Relaxed structures from a DFT study of cyclo[C(C(CH2)2)CH(O)CHC(CH)CHCH] adsorbed on Ru(0001)

They can include metastable forms and reference structures, such as a clean host or a free molecule. Learned potentials proposed many of the starting structures, and made any amorphous part.

A slab (C10H9ORu100), relaxed in rev-vdW-DF2 with the first 50 atoms held:
120
Lattice="13.5531 0 0 -6.7765 11.7373 0 0 0 22.5" pbc="T T F"
Ru 0 1.565 6
Ru 2.711 1.565 6
Ru 5.421 1.565 6
Ru 8.132 1.565 6
Ru 10.842 1.565 6
Ru -1.355 3.912 6
Ru 1.355 3.912 6
Ru 4.066 3.912 6
Ru 6.777 3.912 6
Ru 9.487 3.912 6
Ru -2.711 6.26 6
Ru 0 6.26 6
Ru 2.711 6.26 6
Ru 5.421 6.26 6
Ru 8.132 6.26 6
Ru -4.066 8.607 6
Ru -1.355 8.607 6
Ru 1.355 8.607 6
Ru 4.066 8.607 6
Ru 6.776 8.607 6
Ru -5.421 10.955 6
Ru -2.711 10.955 6
Ru 0 10.955 6
Ru 2.711 10.955 6
Ru 5.421 10.955 6
Ru 1.355 0.782 8.138
Ru 4.066 0.782 8.138
Ru 6.777 0.782 8.138
Ru 9.487 0.782 8.138
Ru 12.198 0.782 8.138
Ru 0 3.13 8.138
Ru 2.711 3.13 8.138
Ru 5.421 3.13 8.138
Ru 8.132 3.13 8.138
Ru 10.843 3.13 8.138
Ru -1.355 5.477 8.138
Ru 1.355 5.477 8.138
Ru 4.066 5.477 8.138
Ru 6.777 5.477 8.138
Ru 9.487 5.477 8.138
Ru -2.711 7.825 8.138
Ru 0 7.825 8.138
Ru 2.711 7.825 8.138
Ru 5.421 7.825 8.138
Ru 8.132 7.825 8.138
Ru -4.066 10.172 8.138
Ru -1.355 10.172 8.138
Ru 1.355 10.172 8.138
Ru 4.066 10.172 8.138
Ru 6.777 10.172 8.138
Ru 8.109 1.565 10.242
Ru 0.004 1.569 10.263
Ru 2.709 1.566 10.281
Ru 5.409 1.571 10.251
Ru 10.847 1.567 10.271
Ru -1.357 3.919 10.273
Ru 1.351 3.916 10.28
Ru 4.057 3.918 10.28
Ru 6.781 3.913 10.292
Ru 9.479 3.899 10.303
Ru -2.709 6.257 10.277
Ru -0.005 6.262 10.279
Ru 2.71 6.257 10.277
Ru 5.424 6.259 10.277
Ru 8.134 6.259 10.271
Ru -4.062 8.604 10.272
Ru -1.357 8.601 10.268
Ru 1.356 8.601 10.265
Ru 4.068 8.595 10.256
Ru 6.774 8.604 10.259
Ru -5.421 10.95 10.276
Ru 0.005 10.949 10.28
Ru -2.709 10.953 10.278
Ru 2.707 10.966 10.29
Ru 5.426 10.959 10.265
Ru 1.391 0.8 12.328
Ru 4.074 0.78 12.337
Ru 12.237 0.8 12.348
Ru 2.708 3.129 12.34
Ru 0.021 3.153 12.329
Ru 5.377 3.154 12.329
Ru 10.876 3.172 12.334
Ru -1.35 5.492 12.344
Ru 1.352 5.481 12.34
Ru 4.059 5.462 12.335
Ru 6.792 5.459 12.332
Ru 9.491 5.474 12.343
Ru -2.712 7.818 12.344
Ru -0.014 7.822 12.335
Ru 2.684 7.789 12.325
Ru 8.165 7.799 12.323
Ru -4.029 10.173 12.33
Ru -1.372 10.159 12.338
Ru 6.665 0.752 12.374
Ru 8.12 3.16 12.383
Ru 5.41 7.793 12.375
Ru 6.828 10.134 12.362
Ru 1.364 10.183 12.39
Ru 4.075 10.178 12.358
Ru 9.524 0.826 12.464
C 7.863 1.35 13.859
O 12.406 0.726 14.324
H 7.863 2.377 14.351
C 8.8 0.397 14.453
C 5.306 7.982 14.525
C 5.474 9.429 14.503
C 2.966 9.841 14.484
C 6.831 9.94 14.541
C 4.323 10.353 14.491
C 1.783 10.679 14.49
C 10.105 0.915 14.635
H 2.803 8.785 14.733
C 11.311 0.074 14.943
H 10.218 1.971 14.91
H 6.163 7.445 14.949
H 4.36 7.591 14.91
H 7.573 9.216 14.897
H 6.984 10.956 14.91
H 0.89 10.317 15.01
H 11.519 0.073 16.038

A slab (C10H9ORu100), relaxed in rev-vdW-DF2 with the first 50 atoms held:
120
Lattice="13.5531 0 0 -6.7765 11.7373 0 0 0 22.5" pbc="T T F"
Ru 0 1.565 6
Ru 2.711 1.565 6
Ru 5.421 1.565 6
Ru 8.132 1.565 6
Ru 10.842 1.565 6
Ru -1.355 3.912 6
Ru 1.355 3.912 6
Ru 4.066 3.912 6
Ru 6.777 3.912 6
Ru 9.487 3.912 6
Ru -2.711 6.26 6
Ru 0 6.26 6
Ru 2.711 6.26 6
Ru 5.421 6.26 6
Ru 8.132 6.26 6
Ru -4.066 8.607 6
Ru -1.355 8.607 6
Ru 1.355 8.607 6
Ru 4.066 8.607 6
Ru 6.776 8.607 6
Ru -5.421 10.955 6
Ru -2.711 10.955 6
Ru 0 10.955 6
Ru 2.711 10.955 6
Ru 5.421 10.955 6
Ru 1.355 0.782 8.138
Ru 4.066 0.782 8.138
Ru 6.777 0.782 8.138
Ru 9.487 0.782 8.138
Ru 12.198 0.782 8.138
Ru 0 3.13 8.138
Ru 2.711 3.13 8.138
Ru 5.421 3.13 8.138
Ru 8.132 3.13 8.138
Ru 10.843 3.13 8.138
Ru -1.355 5.477 8.138
Ru 1.355 5.477 8.138
Ru 4.066 5.477 8.138
Ru 6.777 5.477 8.138
Ru 9.487 5.477 8.138
Ru -2.711 7.825 8.138
Ru 0 7.825 8.138
Ru 2.711 7.825 8.138
Ru 5.421 7.825 8.138
Ru 8.132 7.825 8.138
Ru -4.066 10.172 8.138
Ru -1.355 10.172 8.138
Ru 1.355 10.172 8.138
Ru 4.066 10.172 8.138
Ru 6.777 10.172 8.138
Ru 8.134 6.238 10.243
Ru 2.692 6.266 10.237
Ru 0 1.571 10.281
Ru 2.708 1.568 10.274
Ru 5.425 1.57 10.294
Ru 8.136 1.565 10.278
Ru 10.849 1.565 10.278
Ru -1.352 3.911 10.278
Ru 1.353 3.921 10.271
Ru 4.056 3.916 10.272
Ru 6.769 3.921 10.276
Ru 9.486 3.916 10.278
Ru 5.408 6.249 10.256
Ru -2.708 6.258 10.274
Ru -0.001 6.257 10.271
Ru -4.055 8.605 10.258
Ru -1.351 8.607 10.263
Ru 1.358 8.614 10.28
Ru 4.062 8.607 10.269
Ru 6.776 8.606 10.273
Ru -5.421 10.957 10.278
Ru -2.709 10.96 10.273
Ru 0.007 10.963 10.285
Ru 2.707 10.96 10.285
Ru 5.422 10.959 10.271
Ru 1.349 0.817 12.33
Ru 4.089 0.808 12.33
Ru 6.786 0.79 12.346
Ru 9.493 0.787 12.342
Ru 12.187 0.804 12.335
Ru -0.001 3.146 12.346
Ru 2.684 3.113 12.337
Ru 5.421 3.11 12.344
Ru 8.158 3.099 12.335
Ru 10.845 3.13 12.34
Ru -1.339 5.473 12.334
Ru 1.369 5.477 12.338
Ru 9.525 5.455 12.343
Ru 0.037 7.813 12.331
Ru 2.693 7.828 12.329
Ru 5.426 7.826 12.329
Ru 8.201 7.811 12.349
Ru -1.304 10.185 12.33
Ru 1.366 10.168 12.342
Ru 4.042 10.19 12.333
Ru 4.025 5.455 12.394
Ru -2.644 7.874 12.365
Ru -4.066 10.227 12.384
Ru 6.743 10.164 12.37
Ru 6.766 5.433 12.514
C 5.158 5.22 14.047
O 6.578 9.979 14.34
C 6.077 6.286 14.449
C 8.507 6.799 14.442
C 5.771 7.713 14.447
C -2.744 8.497 14.446
C 8.271 8.217 14.466
C -4.093 9.106 14.484
C 7.44 5.833 14.574
H 9.519 6.422 14.64
C -4.178 10.529 14.585
H 5.155 4.315 14.684
H -1.967 9.226 14.729
H 4.794 7.963 14.886
C 6.869 8.706 14.881
H -5.133 10.979 14.863
H 7.652 4.862 15.027
H -2.595 7.58 15.031
H -3.286 11.042 14.954
H 6.853 8.828 15.99
